Relaxed crystal structures

VSi15(CN2)8N16 (P1), relaxed in r2SCAN:
{"group": "P1", "cell": {"a": 9.56, "b": 10.094, "c": 8.705, "alpha": 72.29, "beta": 106.49, "gamma": 110.72}, "sites": [["V", "1a", 0.0551, 0.6025, 0.8506], ["Si", "1a", 0.4583, 0.3945, 0.6464], ["Si", "1a", 0.7655, 0.3493, 0.8187], ["Si", "1a", 0.7281, 0.6461, 0.6807], ["Si", "1a", 0.7942, 0.1006, 0.0985], ["Si", "1a", 0.204, 0.9074, 0.9105], ["Si", "1a", 0.5127, 0.8549, 0.0708], ["Si", "1a", 0.4858, 0.1505, 0.9276], ["Si", "1a", 0.546, 0.601, 0.3417], ["Si", "1a", 0.9526, 0.3991, 0.159], ["Si", "1a", 0.264, 0.3508, 0.3146], ["Si", "1a", 0.2352, 0.65, 0.1917], ["Si", "1a", 0.294, 0.0961, 0.5937], ["Si", "1a", 0.7021, 0.8987, 0.4063], ["Si", "1a", 0.0124, 0.8535, 0.5729], ["Si", "1a", 0.9859, 0.1479, 0.4315], ["C", "1a", 0.0129, 0.0285, 0.9933], ["C", "1a", 0.8954, 0.277, 0.6147], ["C", "1a", 0.7614, 0.5248, 0.2378], ["C", "1a", 0.63, 0.7748, 0.8626], ["C", "1a", 0.5067, 0.0148, 0.4909], ["C", "1a", 0.3858, 0.2812, 0.102], ["C", "1a", 0.2748, 0.5208, 0.7341], ["C", "1a", 0.1421, 0.7727, 0.3776], ["N", "1a", 0.1855, 0.5679, 0.759], ["N", "1a", 0.3663, 0.478, 0.7082], ["N", "1a", 0.822, 0.3243, 0.6648], ["N", "1a", 0.6995, 0.7258, 0.8096], ["N", "1a", 0.9213, 0.4347, 0.9474], ["N", "1a", 0.6476, 0.7118, 0.4791], ["N", "1a", 0.9213, 0.6949, 0.6931], ["N", "1a", 0.6492, 0.4603, 0.7264], ["N", "1a", 0.9154, 0.0655, 0.0166], ["N", "1a", 0.1133, 0.9969, 0.9674], ["N", "1a", 0.5634, 0.8297, 0.9125], ["N", "1a", 0.4655, 0.2456, 0.0465], ["N", "1a", 0.6743, 0.9432, 0.1941], ["N", "1a", 0.4041, 0.2099, 0.7245], ["N", "1a", 0.6782, 0.1877, 0.9402], ["N", "1a", 0.3975, 0.968, 0.9853], ["N", "1a", 0.6671, 0.5709, 0.2542], ["N", "1a", 0.8585, 0.4839, 0.2191], ["N", "1a", 0.3092, 0.324, 0.1537], ["N", "1a", 0.2209, 0.7267, 0.3333], ["N", "1a", 0.4289, 0.439, 0.4344], ["N", "1a", 0.1507, 0.7247, 0.9974], ["N", "1a", 0.4273, 0.6915, 0.1918], ["N", "1a", 0.1471, 0.4639, 0.2327], ["N", "1a", 0.4083, 0.0545, 0.5087], ["N", "1a", 0.6072, 0.9796, 0.4708], ["N", "1a", 0.0668, 0.8244, 0.4194], ["N", "1a", 0.9729, 0.2369, 0.5613], ["N", "1a", 0.1736, 0.9428, 0.6967], ["N", "1a", 0.8985, 0.213, 0.2338], ["N", "1a", 0.1792, 0.1879, 0.4381], ["N", "1a", 0.8956, 0.9644, 0.4824]]}

NiSi15(CN2)8N16 (P1), relaxed in r2SCAN:
{"group": "P1", "cell": {"a": 8.948, "b": 10.672, "c": 8.814, "alpha": 69.3, "beta": 103.57, "gamma": 111.08}, "sites": [["Ni", "1a", 0.0668, 0.6137, 0.8447], ["Si", "1a", 0.449, 0.3882, 0.6507], ["Si", "1a", 0.7767, 0.3592, 0.8181], ["Si", "1a", 0.7194, 0.6402, 0.6798], ["Si", "1a", 0.8037, 0.1116, 0.0983], ["Si", "1a", 0.1967, 0.8938, 0.907], ["Si", "1a", 0.5259, 0.8609, 0.0699], ["Si", "1a", 0.4755, 0.1415, 0.9283], ["Si", "1a", 0.5539, 0.6105, 0.3455], ["Si", "1a", 0.9484, 0.3919, 0.1559], ["Si", "1a", 0.2767, 0.3596, 0.3188], ["Si", "1a", 0.2244, 0.6417, 0.1875], ["Si", "1a", 0.3031, 0.1077, 0.5965], ["Si", "1a", 0.6966, 0.8912, 0.4028], ["Si", "1a", 0.0249, 0.8611, 0.571], ["Si", "1a", 0.9749, 0.1411, 0.4305], ["C", "1a", 0.0159, 0.0311, 0.9903], ["C", "1a", 0.8915, 0.2743, 0.6156], ["C", "1a", 0.7628, 0.5268, 0.2354], ["C", "1a", 0.6326, 0.7712, 0.8644], ["C", "1a", 0.5097, 0.0203, 0.4887], ["C", "1a", 0.387, 0.2752, 0.1103], ["C", "1a", 0.2768, 0.5273, 0.7342], ["C", "1a", 0.1411, 0.769, 0.3763], ["N", "1a", 0.2283, 0.613, 0.7512], ["N", "1a", 0.3258, 0.4428, 0.7147], ["N", "1a", 0.8627, 0.3508, 0.6712], ["N", "1a", 0.6588, 0.6959, 0.8061], ["N", "1a", 0.9276, 0.4407, 0.9455], ["N", "1a", 0.6439, 0.7099, 0.4791], ["N", "1a", 0.9241, 0.7002, 0.689], ["N", "1a", 0.6467, 0.4592, 0.7275], ["N", "1a", 0.9524, 0.1029, 0.0167], ["N", "1a", 0.0826, 0.9639, 0.962], ["N", "1a", 0.6075, 0.8484, 0.9215], ["N", "1a", 0.421, 0.205, 0.051], ["N", "1a", 0.6805, 0.9473, 0.1919], ["N", "1a", 0.4004, 0.2086, 0.7275], ["N", "1a", 0.683, 0.1953, 0.9418], ["N", "1a", 0.3974, 0.9621, 0.9791], ["N", "1a", 0.7003, 0.5994, 0.261], ["N", "1a", 0.8275, 0.4567, 0.2089], ["N", "1a", 0.355, 0.3487, 0.1677], ["N", "1a", 0.1782, 0.6927, 0.3287], ["N", "1a", 0.4328, 0.4457, 0.44], ["N", "1a", 0.1454, 0.7174, 0.9961], ["N", "1a", 0.4329, 0.6966, 0.1936], ["N", "1a", 0.1464, 0.4601, 0.2317], ["N", "1a", 0.4452, 0.0934, 0.5106], ["N", "1a", 0.5764, 0.9503, 0.4653], ["N", "1a", 0.106, 0.8474, 0.4232], ["N", "1a", 0.9219, 0.201, 0.5583], ["N", "1a", 0.1786, 0.9463, 0.6947], ["N", "1a", 0.8948, 0.2112, 0.2328], ["N", "1a", 0.1831, 0.1958, 0.4432], ["N", "1a", 0.8954, 0.9616, 0.4772]]}

MoSi15(CN2)8N16 (P1), relaxed in r2SCAN:
{"group": "P1", "cell": {"a": 9.35, "b": 10.396, "c": 8.751, "alpha": 70.85, "beta": 105.18, "gamma": 111.06}, "sites": [["Mo", "1a", 0.0729, 0.6035, 0.8499], ["Si", "1a", 0.4575, 0.3858, 0.6417], ["Si", "1a", 0.7735, 0.3552, 0.8248], ["Si", "1a", 0.7233, 0.6392, 0.6782], ["Si", "1a", 0.7987, 0.1063, 0.1022], ["Si", "1a", 0.2024, 0.9044, 0.9115], ["Si", "1a", 0.5202, 0.8575, 0.0703], ["Si", "1a", 0.4846, 0.145, 0.9243], ["Si", "1a", 0.5493, 0.605, 0.3407], ["Si", "1a", 0.9491, 0.3957, 0.1671], ["Si", "1a", 0.2675, 0.3528, 0.3134], ["Si", "1a", 0.2331, 0.647, 0.195], ["Si", "1a", 0.2945, 0.0979, 0.5922], ["Si", "1a", 0.6982, 0.8931, 0.4063], ["Si", "1a", 0.014, 0.856, 0.574], ["Si", "1a", 0.979, 0.1433, 0.435], ["C", "1a", 0.0198, 0.0334, 0.9985], ["C", "1a", 0.9077, 0.2818, 0.627], ["C", "1a", 0.7671, 0.527, 0.2472], ["C", "1a", 0.6304, 0.7684, 0.8647], ["C", "1a", 0.5024, 0.0122, 0.4878], ["C", "1a", 0.3833, 0.276, 0.1], ["C", "1a", 0.2934, 0.5281, 0.729], ["C", "1a", 0.143, 0.7716, 0.381], ["N", "1a", 0.241, 0.6083, 0.7561], ["N", "1a", 0.3451, 0.449, 0.7027], ["N", "1a", 0.8716, 0.354, 0.686], ["N", "1a", 0.6739, 0.7008, 0.808], ["N", "1a", 0.9133, 0.4394, 0.9586], ["N", "1a", 0.6444, 0.7088, 0.4782], ["N", "1a", 0.9203, 0.6952, 0.6899], ["N", "1a", 0.6488, 0.4557, 0.7206], ["N", "1a", 0.9343, 0.0839, 0.0252], ["N", "1a", 0.11, 0.9891, 0.9701], ["N", "1a", 0.5888, 0.8392, 0.9196], ["N", "1a", 0.4509, 0.2292, 0.042], ["N", "1a", 0.676, 0.9456, 0.1949], ["N", "1a", 0.4071, 0.2046, 0.7213], ["N", "1a", 0.6828, 0.1891, 0.9395], ["N", "1a", 0.3995, 0.9643, 0.9811], ["N", "1a", 0.6807, 0.5881, 0.2517], ["N", "1a", 0.8574, 0.4705, 0.2426], ["N", "1a", 0.3184, 0.3293, 0.154], ["N", "1a", 0.2078, 0.711, 0.3379], ["N", "1a", 0.4323, 0.439, 0.4306], ["N", "1a", 0.1495, 0.7248, 1.0025], ["N", "1a", 0.43, 0.6939, 0.192], ["N", "1a", 0.1484, 0.463, 0.231], ["N", "1a", 0.4125, 0.0662, 0.5], ["N", "1a", 0.5945, 0.9625, 0.473], ["N", "1a", 0.0822, 0.8362, 0.423], ["N", "1a", 0.9499, 0.2148, 0.5687], ["N", "1a", 0.1724, 0.9432, 0.698], ["N", "1a", 0.894, 0.2121, 0.2389], ["N", "1a", 0.1784, 0.1913, 0.4413], ["N", "1a", 0.8932, 0.9617, 0.4818]]}

FeSi15(CN2)8N16 (P1), relaxed in r2SCAN:
{"group": "P1", "cell": {"a": 9.568, "b": 10.113, "c": 8.671, "alpha": 72.36, "beta": 106.46, "gamma": 110.63}, "sites": [["Fe", "1a", 0.0528, 0.6012, 0.8475], ["Si", "1a", 0.4592, 0.3936, 0.6443], ["Si", "1a", 0.766, 0.3478, 0.8174], ["Si", "1a", 0.7281, 0.6438, 0.6812], ["Si", "1a", 0.7943, 0.1007, 0.0971], ["Si", "1a", 0.2043, 0.9079, 0.9092], ["Si", "1a", 0.5129, 0.8555, 0.0692], ["Si", "1a", 0.4862, 0.15, 0.9255], ["Si", "1a", 0.5464, 0.6012, 0.3395], ["Si", "1a", 0.9517, 0.399, 0.1562], ["Si", "1a", 0.2634, 0.3517, 0.3114], ["Si", "1a", 0.2348, 0.65, 0.1859], ["Si", "1a", 0.2939, 0.0967, 0.5905], ["Si", "1a", 0.7033, 0.8984, 0.4058], ["Si", "1a", 0.0133, 0.8543, 0.5738], ["Si", "1a", 0.9866, 0.1481, 0.4302], ["C", "1a", 0.0143, 0.0293, 0.9928], ["C", "1a", 0.8959, 0.2759, 0.6134], ["C", "1a", 0.762, 0.5243, 0.2375], ["C", "1a", 0.6302, 0.7735, 0.8625], ["C", "1a", 0.5064, 0.0132, 0.4901], ["C", "1a", 0.387, 0.2823, 0.0993], ["C", "1a", 0.2785, 0.5177, 0.7415], ["C", "1a", 0.1398, 0.7707, 0.3752], ["N", "1a", 0.1907, 0.5625, 0.7726], ["N", "1a", 0.369, 0.48, 0.7056], ["N", "1a", 0.8201, 0.3225, 0.661], ["N", "1a", 0.6991, 0.7222, 0.8112], ["N", "1a", 0.918, 0.4317, 0.9462], ["N", "1a", 0.6502, 0.7113, 0.4783], ["N", "1a", 0.9214, 0.6949, 0.6933], ["N", "1a", 0.6493, 0.4588, 0.7242], ["N", "1a", 0.9157, 0.0648, 0.0163], ["N", "1a", 0.1157, 0.999, 0.967], ["N", "1a", 0.5643, 0.8303, 0.9106], ["N", "1a", 0.4668, 0.247, 0.0435], ["N", "1a", 0.6746, 0.9433, 0.1931], ["N", "1a", 0.4044, 0.2099, 0.7219], ["N", "1a", 0.6777, 0.1858, 0.9375], ["N", "1a", 0.3979, 0.9685, 0.9839], ["N", "1a", 0.6664, 0.5702, 0.2516], ["N", "1a", 0.8602, 0.4836, 0.2213], ["N", "1a", 0.3104, 0.3253, 0.1507], ["N", "1a", 0.2182, 0.7268, 0.3272], ["N", "1a", 0.4282, 0.44, 0.432], ["N", "1a", 0.1511, 0.7266, 0.9926], ["N", "1a", 0.428, 0.6922, 0.1904], ["N", "1a", 0.1469, 0.4644, 0.2294], ["N", "1a", 0.4077, 0.0539, 0.5056], ["N", "1a", 0.607, 0.9765, 0.4724], ["N", "1a", 0.0649, 0.8199, 0.4212], ["N", "1a", 0.9758, 0.2362, 0.5625], ["N", "1a", 0.1741, 0.9451, 0.6947], ["N", "1a", 0.8977, 0.2132, 0.2329], ["N", "1a", 0.1794, 0.1885, 0.4345], ["N", "1a", 0.8966, 0.9647, 0.481]]}

MnSi15(CN2)8N16 (P1), relaxed in r2SCAN:
{"group": "P1", "cell": {"a": 9.59, "b": 9.975, "c": 8.717, "alpha": 72.67, "beta": 106.86, "gamma": 110.58}, "sites": [["Mn", "1a", 0.054, 0.5956, 0.8439], ["Si", "1a", 0.4577, 0.3954, 0.645], ["Si", "1a", 0.766, 0.3497, 0.8223], ["Si", "1a", 0.7307, 0.6453, 0.6805], ["Si", "1a", 0.7944, 0.0983, 0.0984], ["Si", "1a", 0.2023, 0.9035, 0.9064], ["Si", "1a", 0.5125, 0.8518, 0.0693], ["Si", "1a", 0.4858, 0.1495, 0.9265], ["Si", "1a", 0.5452, 0.5982, 0.3415], ["Si", "1a", 0.9528, 0.4016, 0.162], ["Si", "1a", 0.2631, 0.3478, 0.3137], ["Si", "1a", 0.2354, 0.649, 0.1852], ["Si", "1a", 0.2932, 0.0942, 0.5931], ["Si", "1a", 0.7028, 0.8987, 0.4054], ["Si", "1a", 0.0129, 0.85, 0.5706], ["Si", "1a", 0.9864, 0.1475, 0.4311], ["C", "1a", 0.0125, 0.0247, 0.9931], ["C", "1a", 0.901, 0.2787, 0.6189], ["C", "1a", 0.7646, 0.5249, 0.2442], ["C", "1a", 0.6361, 0.7753, 0.8628], ["C", "1a", 0.5074, 0.0146, 0.4905], ["C", "1a", 0.3856, 0.2794, 0.1012], ["C", "1a", 0.286, 0.5408, 0.7258], ["C", "1a", 0.1413, 0.7755, 0.368], ["N", "1a", 0.2031, 0.5941, 0.7537], ["N", "1a", 0.3701, 0.4884, 0.6998], ["N", "1a", 0.832, 0.3275, 0.6736], ["N", "1a", 0.7108, 0.7319, 0.8092], ["N", "1a", 0.9163, 0.4412, 0.9517], ["N", "1a", 0.6487, 0.7107, 0.4793], ["N", "1a", 0.9227, 0.6881, 0.6888], ["N", "1a", 0.6482, 0.4591, 0.7257], ["N", "1a", 0.9152, 0.0603, 0.0192], ["N", "1a", 0.1127, 0.9946, 0.9646], ["N", "1a", 0.5649, 0.8251, 0.9132], ["N", "1a", 0.4682, 0.2472, 0.046], ["N", "1a", 0.674, 0.9415, 0.1935], ["N", "1a", 0.4024, 0.2098, 0.7246], ["N", "1a", 0.6782, 0.1856, 0.9391], ["N", "1a", 0.3963, 0.9652, 0.9825], ["N", "1a", 0.6648, 0.5673, 0.254], ["N", "1a", 0.8674, 0.4876, 0.233], ["N", "1a", 0.3058, 0.3187, 0.1526], ["N", "1a", 0.2229, 0.7371, 0.3182], ["N", "1a", 0.4289, 0.436, 0.4337], ["N", "1a", 0.1474, 0.7186, 0.9899], ["N", "1a", 0.4272, 0.6887, 0.1898], ["N", "1a", 0.1479, 0.4628, 0.2338], ["N", "1a", 0.4078, 0.0515, 0.5099], ["N", "1a", 0.6094, 0.9824, 0.469], ["N", "1a", 0.0632, 0.8206, 0.4148], ["N", "1a", 0.9754, 0.2378, 0.5621], ["N", "1a", 0.1732, 0.9411, 0.6939], ["N", "1a", 0.8981, 0.2133, 0.2334], ["N", "1a", 0.1782, 0.1856, 0.4367], ["N", "1a", 0.8961, 0.9626, 0.4819]]}

CoSi15(CN2)8N16 (P1), relaxed in r2SCAN:
{"group": "P1", "cell": {"a": 9.562, "b": 10.049, "c": 8.733, "alpha": 72.59, "beta": 106.56, "gamma": 110.49}, "sites": [["Co", "1a", 0.0507, 0.5978, 0.8495], ["Si", "1a", 0.4588, 0.3961, 0.6469], ["Si", "1a", 0.7658, 0.3481, 0.8206], ["Si", "1a", 0.73, 0.6467, 0.6785], ["Si", "1a", 0.7942, 0.1, 0.0991], ["Si", "1a", 0.2038, 0.9057, 0.9085], ["Si", "1a", 0.5134, 0.854, 0.0703], ["Si", "1a", 0.4856, 0.1502, 0.9269], ["Si", "1a", 0.5458, 0.6003, 0.3421], ["Si", "1a", 0.9536, 0.3993, 0.1606], ["Si", "1a", 0.2645, 0.3501, 0.3158], ["Si", "1a", 0.2363, 0.6494, 0.1871], ["Si", "1a", 0.2944, 0.0966, 0.5943], ["Si", "1a", 0.7031, 0.8994, 0.4055], ["Si", "1a", 0.0139, 0.8535, 0.5728], ["Si", "1a", 0.9867, 0.1482, 0.4311], ["C", "1a", 0.0125, 0.026, 0.9943], ["C", "1a", 0.897, 0.2763, 0.6165], ["C", "1a", 0.7629, 0.5247, 0.24], ["C", "1a", 0.6335, 0.7753, 0.8624], ["C", "1a", 0.5082, 0.0156, 0.4917], ["C", "1a", 0.3867, 0.2807, 0.1029], ["C", "1a", 0.271, 0.5221, 0.7297], ["C", "1a", 0.1426, 0.7734, 0.3739], ["N", "1a", 0.1775, 0.5646, 0.7531], ["N", "1a", 0.3685, 0.4845, 0.7054], ["N", "1a", 0.823, 0.321, 0.6691], ["N", "1a", 0.7044, 0.7287, 0.8075], ["N", "1a", 0.919, 0.4336, 0.9508], ["N", "1a", 0.6474, 0.7122, 0.4783], ["N", "1a", 0.9221, 0.6954, 0.6888], ["N", "1a", 0.6503, 0.4606, 0.7261], ["N", "1a", 0.9153, 0.0631, 0.0188], ["N", "1a", 0.1123, 0.994, 0.9674], ["N", "1a", 0.5655, 0.8276, 0.914], ["N", "1a", 0.4663, 0.2464, 0.0456], ["N", "1a", 0.6744, 0.943, 0.1941], ["N", "1a", 0.4041, 0.2113, 0.7249], ["N", "1a", 0.6779, 0.1865, 0.9404], ["N", "1a", 0.3976, 0.9673, 0.9834], ["N", "1a", 0.6664, 0.5682, 0.2562], ["N", "1a", 0.8625, 0.4864, 0.2219], ["N", "1a", 0.3101, 0.3222, 0.1563], ["N", "1a", 0.2208, 0.7307, 0.3241], ["N", "1a", 0.4291, 0.4391, 0.4355], ["N", "1a", 0.1531, 0.7228, 0.9928], ["N", "1a", 0.4284, 0.6906, 0.1904], ["N", "1a", 0.148, 0.4635, 0.2335], ["N", "1a", 0.4094, 0.0539, 0.5112], ["N", "1a", 0.6092, 0.9819, 0.4699], ["N", "1a", 0.0679, 0.8222, 0.4208], ["N", "1a", 0.9748, 0.2385, 0.5606], ["N", "1a", 0.1741, 0.9443, 0.6959], ["N", "1a", 0.8986, 0.213, 0.2343], ["N", "1a", 0.1797, 0.1878, 0.4381], ["N", "1a", 0.8967, 0.9647, 0.4808]]}

CrSi15(CN2)8N16 (P1), relaxed in r2SCAN:
{"group": "P1", "cell": {"a": 9.562, "b": 10.069, "c": 8.684, "alpha": 72.48, "beta": 106.45, "gamma": 110.76}, "sites": [["Cr", "1a", 0.055, 0.6003, 0.8455], ["Si", "1a", 0.4576, 0.3946, 0.6469], ["Si", "1a", 0.7656, 0.3501, 0.8188], ["Si", "1a", 0.7308, 0.6456, 0.6793], ["Si", "1a", 0.7947, 0.1002, 0.0969], ["Si", "1a", 0.203, 0.9046, 0.9074], ["Si", "1a", 0.5133, 0.8535, 0.0686], ["Si", "1a", 0.4856, 0.1489, 0.927], ["Si", "1a", 0.5461, 0.6002, 0.3412], ["Si", "1a", 0.953, 0.3998, 0.1587], ["Si", "1a", 0.2639, 0.3504, 0.314], ["Si", "1a", 0.236, 0.649, 0.1878], ["Si", "1a", 0.294, 0.0962, 0.5921], ["Si", "1a", 0.7024, 0.8987, 0.4052], ["Si", "1a", 0.0128, 0.8531, 0.5699], ["Si", "1a", 0.9859, 0.148, 0.4306], ["C", "1a", 0.0122, 0.0258, 0.9921], ["C", "1a", 0.8956, 0.2775, 0.6142], ["C", "1a", 0.7628, 0.5241, 0.2397], ["C", "1a", 0.634, 0.7752, 0.8612], ["C", "1a", 0.5074, 0.0159, 0.4891], ["C", "1a", 0.3861, 0.2802, 0.1021], ["C", "1a", 0.2709, 0.5219, 0.7285], ["C", "1a", 0.1417, 0.7762, 0.3698], ["N", "1a", 0.1791, 0.572, 0.7442], ["N", "1a", 0.3654, 0.4785, 0.7096], ["N", "1a", 0.822, 0.3249, 0.6642], ["N", "1a", 0.7067, 0.7286, 0.8089], ["N", "1a", 0.9203, 0.4375, 0.9472], ["N", "1a", 0.6481, 0.7116, 0.4785], ["N", "1a", 0.9231, 0.6921, 0.6879], ["N", "1a", 0.6484, 0.4602, 0.7264], ["N", "1a", 0.9155, 0.0647, 0.0145], ["N", "1a", 0.1119, 0.9921, 0.9673], ["N", "1a", 0.5643, 0.8279, 0.9103], ["N", "1a", 0.4659, 0.2432, 0.048], ["N", "1a", 0.6746, 0.9426, 0.1925], ["N", "1a", 0.4034, 0.2097, 0.7246], ["N", "1a", 0.6784, 0.1874, 0.9392], ["N", "1a", 0.3969, 0.9656, 0.983], ["N", "1a", 0.6665, 0.5691, 0.2538], ["N", "1a", 0.8619, 0.4843, 0.2237], ["N", "1a", 0.3094, 0.3244, 0.1521], ["N", "1a", 0.221, 0.7319, 0.3234], ["N", "1a", 0.4283, 0.4389, 0.4347], ["N", "1a", 0.1507, 0.7202, 0.9912], ["N", "1a", 0.4281, 0.6901, 0.1899], ["N", "1a", 0.1476, 0.4634, 0.2327], ["N", "1a", 0.409, 0.0561, 0.5063], ["N", "1a", 0.6079, 0.9803, 0.4696], ["N", "1a", 0.0664, 0.8269, 0.4133], ["N", "1a", 0.9735, 0.2373, 0.5611], ["N", "1a", 0.1738, 0.9425, 0.6939], ["N", "1a", 0.8987, 0.2132, 0.2325], ["N", "1a", 0.179, 0.1876, 0.437], ["N", "1a", 0.8958, 0.9641, 0.4814]]}

FeSi15(CN2)8N16 (P1), relaxed in r2SCAN0:
{"group": "P1", "cell": {"a": 9.423, "b": 9.375, "c": 9.24, "alpha": 73.69, "beta": 107.93, "gamma": 106.95}, "sites": [["Fe", "1a", 0.0523, 0.5899, 0.8559], ["Si", "1a", 0.4685, 0.3987, 0.6331], ["Si", "1a", 0.7704, 0.337, 0.8316], ["Si", "1a", 0.7324, 0.6555, 0.6665], ["Si", "1a", 0.7936, 0.0935, 0.1065], ["Si", "1a", 0.2047, 0.9136, 0.8985], ["Si", "1a", 0.5158, 0.8467, 0.076], ["Si", "1a", 0.483, 0.1591, 0.9174], ["Si", "1a", 0.5463, 0.5948, 0.3481], ["Si", "1a", 0.956, 0.4063, 0.1469], ["Si", "1a", 0.2658, 0.3398, 0.3218], ["Si", "1a", 0.2356, 0.6589, 0.1753], ["Si", "1a", 0.2917, 0.0894, 0.6022], ["Si", "1a", 0.7034, 0.9073, 0.394], ["Si", "1a", 0.0147, 0.8472, 0.579], ["Si", "1a", 0.983, 0.1575, 0.4214], ["C", "1a", 0.0122, 0.0279, 0.9916], ["C", "1a", 0.8925, 0.2697, 0.6176], ["C", "1a", 0.7667, 0.5256, 0.2393], ["C", "1a", 0.6331, 0.771, 0.8615], ["C", "1a", 0.507, 0.017, 0.4888], ["C", "1a", 0.3839, 0.2755, 0.1033], ["C", "1a", 0.2824, 0.5174, 0.7272], ["C", "1a", 0.145, 0.7734, 0.3739], ["N", "1a", 0.1859, 0.5128, 0.7874], ["N", "1a", 0.3823, 0.5265, 0.6654], ["N", "1a", 0.8282, 0.2767, 0.7073], ["N", "1a", 0.694, 0.7531, 0.7737], ["N", "1a", 0.9206, 0.4251, 0.9532], ["N", "1a", 0.6473, 0.716, 0.4726], ["N", "1a", 0.9226, 0.6926, 0.6859], ["N", "1a", 0.6549, 0.462, 0.7178], ["N", "1a", 0.9156, 0.035, 0.0463], ["N", "1a", 0.11, 1.0235, 0.9356], ["N", "1a", 0.5713, 0.7908, 0.9471], ["N", "1a", 0.4481, 0.2742, 0.0096], ["N", "1a", 0.675, 0.94, 0.1952], ["N", "1a", 0.4041, 0.2158, 0.7199], ["N", "1a", 0.6758, 0.1843, 0.9457], ["N", "1a", 0.399, 0.9723, 0.9744], ["N", "1a", 0.6668, 0.5365, 0.2872], ["N", "1a", 0.8674, 0.5172, 0.1906], ["N", "1a", 0.3198, 0.2804, 0.1943], ["N", "1a", 0.2153, 0.7554, 0.2946], ["N", "1a", 0.4294, 0.4354, 0.436], ["N", "1a", 0.1576, 0.7287, 0.9864], ["N", "1a", 0.4296, 0.6893, 0.1932], ["N", "1a", 0.1513, 0.4664, 0.2227], ["N", "1a", 0.4096, 0.0259, 0.5416], ["N", "1a", 0.6054, 1.0109, 0.4351], ["N", "1a", 0.0787, 0.7939, 0.4545], ["N", "1a", 0.9599, 0.2661, 0.5278], ["N", "1a", 0.1735, 0.9431, 0.6978], ["N", "1a", 0.8987, 0.2169, 0.2291], ["N", "1a", 0.1784, 0.1872, 0.4431], ["N", "1a", 0.8964, 0.9693, 0.4731]]}
